Relaxed structures from a DFT study of an adlayer of EtCp on Co/Si-terminated CoSi(100)

They can include metastable forms and reference structures, such as a clean host or a free molecule. Learned potentials proposed many of the starting structures, and made any amorphous part.

A slab (C7Co48H9Si48), relaxed in rev-vdW-DF2 with the first 48 atoms held:
112
Lattice="12.4992 0 0 -3.1248 9.3744 0 0 0 27.5" pbc="T T F"
Co 0 2.219 6
Co 6.25 2.219 6
Co 3.125 5.344 6
Co 9.374 5.344 6
Co 0 8.469 6
Co 6.25 8.469 6
Si 0.983 0 6.055
Si 7.232 0 6.055
Si 4.107 3.125 6.055
Si 10.357 3.125 6.055
Si 0.983 6.25 6.055
Si 7.232 6.25 6.055
Si 4.687 0.58 6.874
Si 10.937 0.58 6.874
Co 2.468 1.562 6.929
Co 8.718 1.562 6.929
Si 1.562 3.704 6.874
Si 7.812 3.704 6.874
Co -0.657 4.687 6.929
Co 5.593 4.687 6.929
Si -1.562 6.829 6.874
Si 4.687 6.829 6.874
Co 2.468 7.812 6.929
Co 8.718 7.812 6.929
Co 4.687 2.468 8.21
Co 10.937 2.468 8.21
Co 1.562 5.593 8.21
Co 7.812 5.593 8.21
Co -1.562 8.718 8.21
Co 4.687 8.718 8.21
Si 0.58 1.562 8.264
Si 6.829 1.562 8.264
Si 3.704 4.687 8.264
Si 9.954 4.687 8.264
Si 0.58 7.812 8.264
Si 6.829 7.812 8.264
Co 5.344 0 9.138
Co 11.594 0 9.138
Si 3.125 0.983 9.084
Si 9.374 0.983 9.084
Co 2.219 3.125 9.138
Co 8.469 3.125 9.138
Si 0 4.107 9.084
Si 6.25 4.107 9.084
Co -0.906 6.25 9.138
Co 5.344 6.25 9.138
Si 3.125 7.232 9.084
Si 9.374 7.232 9.084
Co 0.01 2.215 10.424
Co 6.262 2.226 10.425
Co 9.393 5.341 10.424
Co 3.142 5.353 10.421
Co 0.011 8.468 10.427
Co 6.263 8.461 10.422
Si 4.109 3.133 10.489
Si 10.361 3.121 10.495
Si 0.985 6.254 10.497
Si 7.235 6.253 10.488
Si -2.143 9.372 10.495
Si 4.105 9.359 10.489
Si 4.69 0.584 11.298
Si 10.944 0.562 11.3
Co 2.479 1.544 11.302
Co 8.734 1.521 11.302
Si 1.566 3.698 11.296
Si 7.834 3.688 11.296
Co -0.634 4.664 11.311
Co 5.608 4.681 11.337
Si -1.554 6.821 11.307
Si 4.707 6.8 11.347
Co 2.471 7.79 11.335
Co 8.735 7.781 11.31
Co 4.732 2.516 12.605
Co 10.981 2.477 12.612
Co 1.62 5.611 12.608
Co 7.875 5.602 12.592
Co -1.516 8.743 12.613
Co 4.7 8.691 12.59
Si 6.863 1.535 12.814
Si 3.731 4.69 12.825
Si 9.995 4.662 12.848
Si 0.608 1.546 12.853
Si 0.609 7.801 12.854
Si 6.839 7.766 12.862
Co 5.32 -0.001 13.394
Co 8.484 3.046 13.393
Co 2.21 3.083 13.4
Co -0.91 6.199 13.412
Co 8.458 9.313 13.399
Si 9.461 0.898 13.451
Si 3.213 0.97 13.451
Si 6.387 4.024 13.456
Si 0.099 4.073 13.469
Si 9.471 7.195 13.472
Co 5.413 6.098 13.558
Si 3.16 7.207 13.591
H 5.696 0.223 15.322
C 4.476 5.907 15.439
H 4.342 4.846 15.646
C 3.333 6.881 15.552
C 5.668 6.639 15.677
H 6.641 6.196 15.888
H 7.752 1.519 15.991
H 2.377 6.537 15.966
C 5.302 7.99 16.062
C 3.936 8.127 16.057
H 6.021 8.775 16.297
C 3.12 9.351 16.289
C 7.002 1.217 16.74
H 6.314 2.063 16.881
H 2.29 9.122 16.982
H 7.522 1.036 17.692

A slab (C7Co48H9Si48), relaxed in rev-vdW-DF2 with the first 48 atoms held:
112
Lattice="12.4992 0 0 -3.1248 9.3744 0 0 0 27.5" pbc="T T F"
Co 0 2.219 6
Co 6.25 2.219 6
Co 3.125 5.344 6
Co 9.374 5.344 6
Co 0 8.469 6
Co 6.25 8.469 6
Si 0.983 0 6.055
Si 7.232 0 6.055
Si 4.107 3.125 6.055
Si 10.357 3.125 6.055
Si 0.983 6.25 6.055
Si 7.232 6.25 6.055
Si 4.687 0.58 6.874
Si 10.937 0.58 6.874
Co 2.468 1.562 6.929
Co 8.718 1.562 6.929
Si 1.562 3.704 6.874
Si 7.812 3.704 6.874
Co -0.657 4.687 6.929
Co 5.593 4.687 6.929
Si -1.562 6.829 6.874
Si 4.687 6.829 6.874
Co 2.468 7.812 6.929
Co 8.718 7.812 6.929
Co 4.687 2.468 8.21
Co 10.937 2.468 8.21
Co 1.562 5.593 8.21
Co 7.812 5.593 8.21
Co -1.562 8.718 8.21
Co 4.687 8.718 8.21
Si 0.58 1.562 8.264
Si 6.829 1.562 8.264
Si 3.704 4.687 8.264
Si 9.954 4.687 8.264
Si 0.58 7.812 8.264
Si 6.829 7.812 8.264
Co 5.344 0 9.138
Co 11.594 0 9.138
Si 3.125 0.983 9.084
Si 9.374 0.983 9.084
Co 2.219 3.125 9.138
Co 8.469 3.125 9.138
Si 0 4.107 9.084
Si 6.25 4.107 9.084
Co -0.906 6.25 9.138
Co 5.344 6.25 9.138
Si 3.125 7.232 9.084
Si 9.374 7.232 9.084
Co 0.009 2.214 10.425
Co 6.263 2.22 10.424
Co 9.393 5.342 10.421
Co 3.14 5.359 10.43
Co 0.015 8.47 10.423
Co 6.26 8.463 10.42
Si 4.111 3.127 10.484
Si 10.357 3.121 10.495
Si 7.238 6.246 10.487
Si 0.985 6.257 10.497
Si -2.141 9.372 10.493
Si 4.1 9.367 10.498
Si 4.706 0.575 11.327
Si 10.939 0.566 11.301
Co 2.476 1.546 11.299
Co 8.728 1.524 11.308
Si 1.565 3.697 11.3
Si 7.828 3.685 11.3
Co -0.64 4.663 11.307
Co 5.614 4.659 11.318
Si -1.552 6.823 11.301
Si 4.705 6.809 11.307
Co 8.739 7.784 11.308
Co 2.473 7.8 11.38
Co 4.725 2.507 12.596
Co 10.978 2.48 12.611
Co 1.608 5.6 12.601
Co 7.883 5.604 12.593
Co -1.509 8.749 12.619
Co 4.702 8.695 12.601
Si 0.601 1.548 12.842
Si 3.732 4.681 12.849
Si 0.61 7.799 12.824
Si 6.851 7.79 12.818
Si 6.848 1.523 12.857
Si 9.997 4.664 12.851
Si 3.199 0.979 13.436
Co 2.205 3.08 13.414
Co 8.47 3.06 13.4
Co -0.907 6.205 13.401
Co 5.411 6.153 13.404
Co 8.453 9.316 13.405
Si 9.451 0.926 13.461
Si 6.374 4.042 13.464
Si 0.09 4.076 13.468
Si 9.48 7.193 13.467
Co 2.189 9.345 13.536
Si 3.233 7.114 13.59
H 5.552 6.503 15.242
C 1.903 8.434 15.431
C 2.846 7.272 15.548
H 0.834 8.328 15.618
C 5.782 0.235 15.677
H 5.36 1.218 15.885
H 2.477 6.313 15.933
H 6.868 8.507 16.04
C 4.103 7.839 16.063
C 4.001 9.211 16.058
H 7.929 0.537 16.288
C 5.312 7.001 16.254
C 6.567 7.708 16.737
H 7.406 7.003 16.818
H 5.078 6.123 16.882
H 6.402 8.162 17.726

A slab (C7Co48H9Si48), relaxed in rev-vdW-DF2 with the first 48 atoms held:
112
Lattice="12.4992 0 0 -3.1248 9.3744 0 0 0 27.5" pbc="T T F"
Co 0 2.219 6
Co 6.25 2.219 6
Co 3.125 5.344 6
Co 9.374 5.344 6
Co 0 8.469 6
Co 6.25 8.469 6
Si 0.983 0 6.055
Si 7.232 0 6.055
Si 4.107 3.125 6.055
Si 10.357 3.125 6.055
Si 0.983 6.25 6.055
Si 7.232 6.25 6.055
Si 4.687 0.58 6.874
Si 10.937 0.58 6.874
Co 2.468 1.562 6.929
Co 8.718 1.562 6.929
Si 1.562 3.704 6.874
Si 7.812 3.704 6.874
Co -0.657 4.687 6.929
Co 5.593 4.687 6.929
Si -1.562 6.829 6.874
Si 4.687 6.829 6.874
Co 2.468 7.812 6.929
Co 8.718 7.812 6.929
Co 4.687 2.468 8.21
Co 10.937 2.468 8.21
Co 1.562 5.593 8.21
Co 7.812 5.593 8.21
Co -1.562 8.718 8.21
Co 4.687 8.718 8.21
Si 0.58 1.562 8.264
Si 6.829 1.562 8.264
Si 3.704 4.687 8.264
Si 9.954 4.687 8.264
Si 0.58 7.812 8.264
Si 6.829 7.812 8.264
Co 5.344 0 9.138
Co 11.594 0 9.138
Si 3.125 0.983 9.084
Si 9.374 0.983 9.084
Co 2.219 3.125 9.138
Co 8.469 3.125 9.138
Si 0 4.107 9.084
Si 6.25 4.107 9.084
Co -0.906 6.25 9.138
Co 5.344 6.25 9.138
Si 3.125 7.232 9.084
Si 9.374 7.232 9.084
Co 0.01 2.215 10.424
Co 6.263 2.227 10.425
Co 9.393 5.341 10.424
Co 3.142 5.353 10.421
Co 0.011 8.468 10.427
Co 6.264 8.461 10.422
Si 4.11 3.133 10.489
Si 10.36 3.121 10.495
Si 0.984 6.253 10.496
Si 7.235 6.253 10.488
Si -2.143 9.372 10.495
Si 4.106 9.36 10.489
Si 4.69 0.584 11.298
Si 10.942 0.562 11.302
Co 2.479 1.543 11.303
Co 8.734 1.521 11.302
Si 1.566 3.697 11.296
Si 7.834 3.689 11.297
Co -0.635 4.663 11.311
Co 5.608 4.681 11.339
Si -1.555 6.821 11.307
Si 4.707 6.8 11.346
Co 2.471 7.789 11.333
Co 8.734 7.782 11.311
Co 4.733 2.516 12.604
Co 10.98 2.477 12.612
Co 1.619 5.609 12.605
Co 7.875 5.603 12.593
Co -1.515 8.743 12.614
Co 4.7 8.69 12.588
Si 6.866 1.537 12.818
Si 3.731 4.688 12.824
Si 9.994 4.663 12.846
Si 0.608 1.546 12.852
Si 0.609 7.802 12.854
Si 6.838 7.768 12.862
Co 8.484 3.049 13.396
Co 2.21 3.082 13.401
Co -0.909 6.199 13.412
Co 8.456 9.314 13.402
Co 2.198 9.372 13.391
Si 9.457 0.903 13.459
Si 3.216 0.969 13.454
Si 6.388 4.026 13.462
Si 0.098 4.072 13.468
Si 9.47 7.196 13.473
Co 5.41 6.101 13.559
Si 3.157 7.203 13.584
H 5.805 0.308 15.254
C 4.473 5.9 15.439
C 3.314 6.853 15.547
H 4.356 4.837 15.65
C 5.652 6.651 15.684
H 6.632 6.224 15.898
H 2.358 6.484 15.938
C 5.259 7.995 16.065
C 3.89 8.108 16.056
H 5.956 8.8 16.302
C 3.079 9.338 16.264
H 6.849 0.799 16.582
H 1.189 8.402 16.823
C 1.877 9.175 17.194
H 4.438 0.742 17.268
H 2.205 8.887 18.204

A slab (C7Co48H9Si48), relaxed in rev-vdW-DF2 with the first 48 atoms held:
112
Lattice="12.4992 0 0 -3.1248 9.3744 0 0 0 27.5" pbc="T T F"
Co 0 2.219 6
Co 6.25 2.219 6
Co 3.125 5.344 6
Co 9.374 5.344 6
Co 0 8.469 6
Co 6.25 8.469 6
Si 0.983 0 6.055
Si 7.232 0 6.055
Si 4.107 3.125 6.055
Si 10.357 3.125 6.055
Si 0.983 6.25 6.055
Si 7.232 6.25 6.055
Si 4.687 0.58 6.874
Si 10.937 0.58 6.874
Co 2.468 1.562 6.929
Co 8.718 1.562 6.929
Si 1.562 3.704 6.874
Si 7.812 3.704 6.874
Co -0.657 4.687 6.929
Co 5.593 4.687 6.929
Si -1.562 6.829 6.874
Si 4.687 6.829 6.874
Co 2.468 7.812 6.929
Co 8.718 7.812 6.929
Co 4.687 2.468 8.21
Co 10.937 2.468 8.21
Co 1.562 5.593 8.21
Co 7.812 5.593 8.21
Co -1.562 8.718 8.21
Co 4.687 8.718 8.21
Si 0.58 1.562 8.264
Si 6.829 1.562 8.264
Si 3.704 4.687 8.264
Si 9.954 4.687 8.264
Si 0.58 7.812 8.264
Si 6.829 7.812 8.264
Co 5.344 0 9.138
Co 11.594 0 9.138
Si 3.125 0.983 9.084
Si 9.374 0.983 9.084
Co 2.219 3.125 9.138
Co 8.469 3.125 9.138
Si 0 4.107 9.084
Si 6.25 4.107 9.084
Co -0.906 6.25 9.138
Co 5.344 6.25 9.138
Si 3.125 7.232 9.084
Si 9.374 7.232 9.084
Co 0.015 2.22 10.423
Co 6.26 2.214 10.42
Co 3.139 5.344 10.424
Co 9.383 5.339 10.425
Co 0.016 8.483 10.429
Co 6.268 8.466 10.421
Si 0.985 0.007 10.495
Si 4.1 3.118 10.498
Si 10.358 3.122 10.493
Si 7.232 6.245 10.495
Si 0.986 6.251 10.484
Si 4.113 9.371 10.487
Si 4.705 0.559 11.306
Si 10.946 0.573 11.301
Co 8.739 1.535 11.308
Si 1.582 3.698 11.328
Si 7.814 3.69 11.302
Co 5.604 4.648 11.311
Co -0.648 4.67 11.3
Si -1.559 6.821 11.299
Si 4.703 6.809 11.3
Co 2.489 7.783 11.318
Co 8.734 7.787 11.307
Co 2.472 1.55 11.379
Co 4.701 2.444 12.601
Co 10.99 2.499 12.619
Co 1.601 5.631 12.597
Co 7.853 5.604 12.611
Co -1.518 8.723 12.598
Co 4.758 8.727 12.592
Si 0.609 1.549 12.822
Si 6.852 1.543 12.822
Si 9.976 4.673 12.84
Si 3.724 4.647 12.858
Si 0.607 7.805 12.85
Si 6.871 7.789 12.851
Co 8.454 3.067 13.407
Si 0.077 4.103 13.438
Co -0.92 6.204 13.413
Co 5.345 6.184 13.401
Co 2.285 9.28 13.401
Co 8.467 9.329 13.401
Si 9.478 0.945 13.469
Co 2.193 3.091 13.538
Si 6.329 4.049 13.468
Si 3.249 7.168 13.466
Si 9.464 7.199 13.468
Si 3.229 0.861 13.585
H 5.617 0.328 15.207
C 1.894 2.186 15.433
C 2.808 1.002 15.545
H 0.823 2.103 15.622
C 2.675 3.343 15.687
H 2.407 0.047 15.902
H 2.276 4.336 15.894
C 4.075 1.534 16.069
C 4.005 2.909 16.069
C 5.281 0.692 16.247
H 4.834 3.58 16.299
H 6.136 1.298 16.586
H 1.18 8.171 16.704
H 2.903 8.227 17.135
C 1.975 8.816 17.106
H 1.705 9.092 18.136

A slab (C14Co48H18Si48), relaxed in rev-vdW-DF2 with the first 48 atoms held:
128
Lattice="12.4992 0 0 -3.1248 9.3744 0 0 0 27.5" pbc="T T F"
Co 0 2.219 6
Co 6.25 2.219 6
Co 3.125 5.344 6
Co 9.374 5.344 6
Co 0 8.469 6
Co 6.25 8.469 6
Si 0.983 0 6.055
Si 7.232 0 6.055
Si 4.107 3.125 6.055
Si 10.357 3.125 6.055
Si 0.983 6.25 6.055
Si 7.232 6.25 6.055
Si 4.687 0.58 6.874
Si 10.937 0.58 6.874
Co 2.468 1.562 6.929
Co 8.718 1.562 6.929
Si 1.562 3.704 6.874
Si 7.812 3.704 6.874
Co -0.657 4.687 6.929
Co 5.593 4.687 6.929
Si -1.562 6.829 6.874
Si 4.687 6.829 6.874
Co 2.468 7.812 6.929
Co 8.718 7.812 6.929
Co 4.687 2.468 8.21
Co 10.937 2.468 8.21
Co 1.562 5.593 8.21
Co 7.812 5.593 8.21
Co -1.562 8.718 8.21
Co 4.687 8.718 8.21
Si 0.58 1.562 8.264
Si 6.829 1.562 8.264
Si 3.704 4.687 8.264
Si 9.954 4.687 8.264
Si 0.58 7.812 8.264
Si 6.829 7.812 8.264
Co 5.344 0 9.138
Co 11.594 0 9.138
Si 3.125 0.983 9.084
Si 9.374 0.983 9.084
Co 2.219 3.125 9.138
Co 8.469 3.125 9.138
Si 0 4.107 9.084
Si 6.25 4.107 9.084
Co -0.906 6.25 9.138
Co 5.344 6.25 9.138
Si 3.125 7.232 9.084
Si 9.374 7.232 9.084
Co 0.01 2.227 10.423
Co 6.259 2.227 10.423
Co 3.15 5.352 10.42
Co 9.399 5.352 10.42
Co 0.012 8.462 10.422
Co 6.262 8.462 10.422
Si 4.112 3.132 10.492
Si 10.362 3.132 10.492
Si 0.987 6.257 10.491
Si 7.237 6.257 10.491
Si -2.146 9.357 10.49
Si 4.104 9.357 10.49
Si 4.688 0.577 11.293
Si 10.938 0.577 11.293
Co 2.477 1.527 11.292
Co 8.726 1.527 11.292
Si 1.582 3.691 11.29
Si 7.832 3.691 11.29
Co -0.635 4.683 11.342
Co 5.614 4.683 11.342
Co 2.47 7.786 11.331
Co 8.72 7.786 11.331
Si -1.543 6.8 11.351
Si 4.707 6.8 11.351
Co 4.728 2.502 12.607
Co 10.978 2.502 12.607
Co 1.636 5.598 12.59
Co 7.886 5.598 12.59
Co -1.551 8.692 12.592
Co 4.699 8.692 12.592
Si 0.613 1.536 12.828
Si 6.862 1.536 12.828
Si 3.743 4.682 12.84
Si 9.993 4.682 12.84
Si 0.588 7.774 12.869
Si 6.838 7.774 12.869
Si 3.2 0.919 13.431
Si 9.449 0.919 13.431
Co 2.234 3.054 13.385
Co 8.483 3.054 13.385
Co 2.188 9.365 13.382
Co 8.437 9.365 13.382
Si 0.14 4.02 13.455
Si 6.39 4.02 13.455
Co -0.831 6.093 13.567
Co 5.419 6.093 13.567
Si 3.148 7.211 13.585
Si 9.398 7.211 13.585
H 5.729 0.227 15.327
H 11.978 0.227 15.327
C -1.788 5.891 15.431
C 4.461 5.892 15.431
C 3.333 6.88 15.546
C 9.582 6.879 15.546
H 4.314 4.832 15.642
H 10.564 4.832 15.642
C -0.587 6.608 15.673
C 5.662 6.608 15.673
H 0.367 6.138 15.908
H 6.617 6.138 15.908
H 1.543 1.5 16.009
H 7.793 1.501 16.008
H 2.383 6.544 15.98
H 8.632 6.543 15.979
C -0.938 7.964 16.066
C 5.312 7.964 16.066
C -2.3 8.117 16.06
C 3.95 8.117 16.06
H -0.211 8.742 16.302
H 6.039 8.743 16.301
C -3.105 9.347 16.295
C 3.145 9.347 16.295
C 0.786 1.204 16.754
C 7.037 1.204 16.753
H 0.107 2.057 16.895
H 6.358 2.058 16.894
H 2.314 9.122 16.99
H 8.563 9.121 16.99
H 1.301 1.013 17.708
H 7.551 1.014 17.708

A slab (C14Co48H18Si48), relaxed in rev-vdW-DF2 with the first 48 atoms held:
128
Lattice="12.4992 0 0 -3.1248 9.3744 0 0 0 27.5" pbc="T T F"
Co 0 2.219 6
Co 6.25 2.219 6
Co 3.125 5.344 6
Co 9.374 5.344 6
Co 0 8.469 6
Co 6.25 8.469 6
Si 0.983 0 6.055
Si 7.232 0 6.055
Si 4.107 3.125 6.055
Si 10.357 3.125 6.055
Si 0.983 6.25 6.055
Si 7.232 6.25 6.055
Si 4.687 0.58 6.874
Si 10.937 0.58 6.874
Co 2.468 1.562 6.929
Co 8.718 1.562 6.929
Si 1.562 3.704 6.874
Si 7.812 3.704 6.874
Co -0.657 4.687 6.929
Co 5.593 4.687 6.929
Si -1.562 6.829 6.874
Si 4.687 6.829 6.874
Co 2.468 7.812 6.929
Co 8.718 7.812 6.929
Co 4.687 2.468 8.21
Co 10.937 2.468 8.21
Co 1.562 5.593 8.21
Co 7.812 5.593 8.21
Co -1.562 8.718 8.21
Co 4.687 8.718 8.21
Si 0.58 1.562 8.264
Si 6.829 1.562 8.264
Si 3.704 4.687 8.264
Si 9.954 4.687 8.264
Si 0.58 7.812 8.264
Si 6.829 7.812 8.264
Co 5.344 0 9.138
Co 11.594 0 9.138
Si 3.125 0.983 9.084
Si 9.374 0.983 9.084
Co 2.219 3.125 9.138
Co 8.469 3.125 9.138
Si 0 4.107 9.084
Si 6.25 4.107 9.084
Co -0.906 6.25 9.138
Co 5.344 6.25 9.138
Si 3.125 7.232 9.084
Si 9.374 7.232 9.084
Co 0.012 2.212 10.422
Co 6.262 2.212 10.422
Co 3.135 5.351 10.423
Co 9.384 5.351 10.423
Co 0.025 8.477 10.42
Co 6.274 8.477 10.42
Si 0.987 0.008 10.491
Si 7.237 0.008 10.491
Si 4.104 3.108 10.49
Si 10.353 3.108 10.49
Si 0.987 6.257 10.492
Si 7.237 6.257 10.492
Co 2.47 1.536 11.331
Co 8.72 1.536 11.331
Si 1.564 3.701 11.293
Si 7.813 3.701 11.293
Co -0.648 4.652 11.292
Co 5.601 4.652 11.292
Si -1.543 6.816 11.29
Si 4.707 6.816 11.29
Co 2.49 7.808 11.342
Co 8.739 7.808 11.342
Si 4.706 0.55 11.351
Si 10.956 0.55 11.351
Co 4.699 2.442 12.592
Co 10.948 2.442 12.592
Co 1.603 5.627 12.606
Co 7.853 5.627 12.606
Co -1.489 8.723 12.59
Co 4.761 8.723 12.589
Si 3.737 4.661 12.828
Si 9.987 4.661 12.828
Si 0.618 7.807 12.84
Si 6.867 7.807 12.84
Si 0.588 1.524 12.869
Si 6.837 1.524 12.869
Co 2.188 3.115 13.382
Co 8.437 3.116 13.382
Si 0.075 4.043 13.431
Si 6.325 4.043 13.43
Co -0.891 6.179 13.385
Co 5.358 6.179 13.385
Si 3.265 7.144 13.455
Si 9.514 7.144 13.455
Si 3.148 0.962 13.585
Si 9.397 0.962 13.585
Co 2.294 9.217 13.567
Co 8.543 9.217 13.567
H 2.609 3.357 15.326
H 8.857 3.355 15.325
C 1.335 9.016 15.431
C 7.584 9.016 15.431
C 3.332 0.631 15.546
C 9.581 0.63 15.546
H 1.187 7.957 15.642
H 7.437 7.956 15.641
C 5.662 0.357 15.671
C 11.911 0.357 15.672
H -2.759 9.262 15.907
H 3.491 9.26 15.907
H 2.383 0.297 15.98
H 8.631 0.295 15.98
H 4.673 4.626 16.011
H 10.922 4.623 16.014
C 5.314 1.714 16.064
C 11.561 1.714 16.064
C 3.951 1.868 16.058
C 10.199 1.867 16.059
H -0.211 2.492 16.299
H 6.042 2.491 16.297
C 3.148 3.1 16.294
C 9.394 3.098 16.294
C 3.917 4.329 16.755
C 10.162 4.327 16.756
H 3.239 5.183 16.899
H 9.484 5.182 16.897
H 2.317 2.874 16.988
H 8.562 2.872 16.986
H 4.432 4.135 17.709
H 10.673 4.135 17.712

A slab (C14Co48H18Si48), relaxed in rev-vdW-DF2 with the first 48 atoms held:
128
Lattice="12.4992 0 0 -3.1248 9.3744 0 0 0 27.5" pbc="T T F"
Co 0 2.219 6
Co 6.25 2.219 6
Co 3.125 5.344 6
Co 9.374 5.344 6
Co 0 8.469 6
Co 6.25 8.469 6
Si 0.983 0 6.055
Si 7.232 0 6.055
Si 4.107 3.125 6.055
Si 10.357 3.125 6.055
Si 0.983 6.25 6.055
Si 7.232 6.25 6.055
Si 4.687 0.58 6.874
Si 10.937 0.58 6.874
Co 2.468 1.562 6.929
Co 8.718 1.562 6.929
Si 1.562 3.704 6.874
Si 7.812 3.704 6.874
Co -0.657 4.687 6.929
Co 5.593 4.687 6.929
Si -1.562 6.829 6.874
Si 4.687 6.829 6.874
Co 2.468 7.812 6.929
Co 8.718 7.812 6.929
Co 4.687 2.468 8.21
Co 10.937 2.468 8.21
Co 1.562 5.593 8.21
Co 7.812 5.593 8.21
Co -1.562 8.718 8.21
Co 4.687 8.718 8.21
Si 0.58 1.562 8.264
Si 6.829 1.562 8.264
Si 3.704 4.687 8.264
Si 9.954 4.687 8.264
Si 0.58 7.812 8.264
Si 6.829 7.812 8.264
Co 5.344 0 9.138
Co 11.594 0 9.138
Si 3.125 0.983 9.084
Si 9.374 0.983 9.084
Co 2.219 3.125 9.138
Co 8.469 3.125 9.138
Si 0 4.107 9.084
Si 6.25 4.107 9.084
Co -0.906 6.25 9.138
Co 5.344 6.25 9.138
Si 3.125 7.232 9.084
Si 9.374 7.232 9.084
Co 0.009 2.227 10.422
Co 6.259 2.227 10.423
Co 3.15 5.352 10.419
Co 9.399 5.352 10.42
Co 0.012 8.461 10.421
Co 6.261 8.462 10.422
Si 4.112 3.132 10.492
Si 10.361 3.131 10.493
Si 0.986 6.256 10.49
Si 7.236 6.257 10.491
Si -2.146 9.358 10.489
Si 4.103 9.358 10.491
Si 4.686 0.576 11.293
Si 10.937 0.576 11.294
Co 2.476 1.527 11.291
Co 8.725 1.527 11.293
Si 1.581 3.689 11.29
Si 7.831 3.691 11.291
Co -0.636 4.682 11.343
Co 5.614 4.684 11.342
Si 4.706 6.801 11.35
Co 2.469 7.785 11.33
Co 8.719 7.786 11.331
Si -1.543 6.799 11.35
Co 4.727 2.502 12.606
Co 10.976 2.501 12.606
Co 1.633 5.596 12.586
Co 7.884 5.599 12.591
Co -1.552 8.693 12.588
Co 4.697 8.692 12.592
Si 0.614 1.537 12.832
Si 6.86 1.535 12.829
Si 3.742 4.681 12.837
Si 9.991 4.68 12.84
Si 0.585 7.773 12.863
Si 6.836 7.775 12.87
Si 3.195 0.923 13.435
Si 9.448 0.919 13.433
Co 2.233 3.056 13.387
Co 8.48 3.054 13.386
Co 2.184 9.363 13.383
Co 8.437 9.363 13.384
Si 0.14 4.017 13.459
Si 6.387 4.022 13.456
Co -0.832 6.089 13.566
Co 5.415 6.097 13.565
Si 3.144 7.206 13.58
Si 9.398 7.212 13.582
H 5.664 0.204 15.318
H 11.899 0.198 15.365
C -1.792 5.904 15.439
C 4.462 5.896 15.432
C 3.316 6.864 15.542
C 9.59 6.904 15.548
H 4.334 4.835 15.649
H 10.551 4.846 15.651
C -0.58 6.607 15.667
C 5.65 6.636 15.669
H 0.368 6.127 15.904
H 6.613 6.185 15.903
H 7.713 1.504 15.998
H 2.369 6.511 15.966
H 8.639 6.582 15.987
C -0.913 7.974 16.033
C -2.272 8.147 16.026
C 5.274 7.987 16.054
C 3.909 8.113 16.053
C 0.091 0.033 16.247
H 0.768 0.903 16.247
H -0.182 8.758 16.239
H 5.982 8.784 16.28
C 3.085 9.331 16.285
C 6.959 1.199 16.742
H 6.268 2.043 16.881
H 2.257 9.094 16.979
C 11.72 0.024 17.509
H 7.93 8.523 17.53
H 11.098 0.93 17.563
H 7.475 1.017 17.698
H 9.227 9.36 18.408

A slab (C14Co48H18Si48), relaxed in rev-vdW-DF2 with the first 48 atoms held:
128
Lattice="12.4992 0 0 -3.1248 9.3744 0 0 0 27.5" pbc="T T F"
Co 0 2.219 6
Co 6.25 2.219 6
Co 3.125 5.344 6
Co 9.374 5.344 6
Co 0 8.469 6
Co 6.25 8.469 6
Si 0.983 0 6.055
Si 7.232 0 6.055
Si 4.107 3.125 6.055
Si 10.357 3.125 6.055
Si 0.983 6.25 6.055
Si 7.232 6.25 6.055
Si 4.687 0.58 6.874
Si 10.937 0.58 6.874
Co 2.468 1.562 6.929
Co 8.718 1.562 6.929
Si 1.562 3.704 6.874
Si 7.812 3.704 6.874
Co -0.657 4.687 6.929
Co 5.593 4.687 6.929
Si -1.562 6.829 6.874
Si 4.687 6.829 6.874
Co 2.468 7.812 6.929
Co 8.718 7.812 6.929
Co 4.687 2.468 8.21
Co 10.937 2.468 8.21
Co 1.562 5.593 8.21
Co 7.812 5.593 8.21
Co -1.562 8.718 8.21
Co 4.687 8.718 8.21
Si 0.58 1.562 8.264
Si 6.829 1.562 8.264
Si 3.704 4.687 8.264
Si 9.954 4.687 8.264
Si 0.58 7.812 8.264
Si 6.829 7.812 8.264
Co 5.344 0 9.138
Co 11.594 0 9.138
Si 3.125 0.983 9.084
Si 9.374 0.983 9.084
Co 2.219 3.125 9.138
Co 8.469 3.125 9.138
Si 0 4.107 9.084
Si 6.25 4.107 9.084
Co -0.906 6.25 9.138
Co 5.344 6.25 9.138
Si 3.125 7.232 9.084
Si 9.374 7.232 9.084
Co 0.012 2.213 10.422
Co 6.262 2.212 10.421
Co 3.135 5.352 10.422
Co 9.384 5.352 10.423
Co 0.025 8.477 10.42
Co 6.275 8.477 10.419
Si 0.987 0.008 10.491
Si 7.237 0.007 10.49
Si 4.104 3.108 10.489
Si 10.353 3.108 10.49
Si 0.987 6.256 10.492
Si 7.237 6.257 10.492
Co 2.47 1.536 11.331
Co 8.719 1.536 11.33
Si 1.564 3.701 11.294
Si 7.811 3.701 11.293
Co -0.648 4.652 11.293
Co 5.601 4.652 11.291
Si -1.543 6.816 11.291
Si 4.707 6.815 11.29
Co 2.49 7.807 11.342
Co 8.74 7.809 11.342
Si 4.707 0.549 11.351
Si 10.956 0.551 11.35
Co 4.699 2.443 12.588
Co 10.948 2.443 12.591
Co 1.603 5.626 12.606
Co 7.852 5.627 12.606
Co -1.488 8.725 12.591
Co 4.76 8.722 12.587
Si 3.74 4.662 12.832
Si 9.986 4.661 12.827
Si 0.618 7.805 12.84
Si 6.868 7.807 12.838
Si 0.588 1.526 12.87
Si 6.836 1.524 12.864
Co 2.188 3.114 13.383
Co 8.436 3.115 13.382
Si 0.075 4.044 13.432
Si 6.321 4.048 13.435
Co -0.892 6.179 13.386
Co 5.359 6.181 13.388
Si 3.267 7.142 13.458
Si 9.513 7.147 13.456
Si 3.151 0.964 13.582
Si 9.397 0.96 13.582
Co 2.296 9.213 13.565
Co 8.541 9.222 13.566
H 8.816 3.348 15.326
H 2.537 3.323 15.369
C 1.338 9.028 15.439
C 7.589 9.027 15.434
C 9.577 0.631 15.545
C 3.349 0.658 15.548
H 1.178 7.97 15.649
H 7.451 7.967 15.649
C 5.678 0.351 15.666
C 11.909 0.381 15.669
H 3.5 9.242 15.903
H -2.755 9.295 15.903
H 2.399 0.34 15.992
H 8.628 0.289 15.975
C 5.35 1.719 16.033
C 3.992 1.898 16.025
H 10.881 4.639 15.978
C 11.547 1.736 16.054
C 10.183 1.876 16.053
H 6.085 2.498 16.24
C 3.234 3.161 16.247
H 3.912 4.03 16.238
H -0.236 2.525 16.279
C 9.372 3.102 16.288
C 10.136 4.34 16.734
H 9.453 5.189 16.88
H 8.549 2.874 16.992
H 1.704 2.287 17.543
C 2.374 3.158 17.516
H 1.758 4.068 17.575
H 10.664 4.156 17.682
H 3.012 3.116 18.411
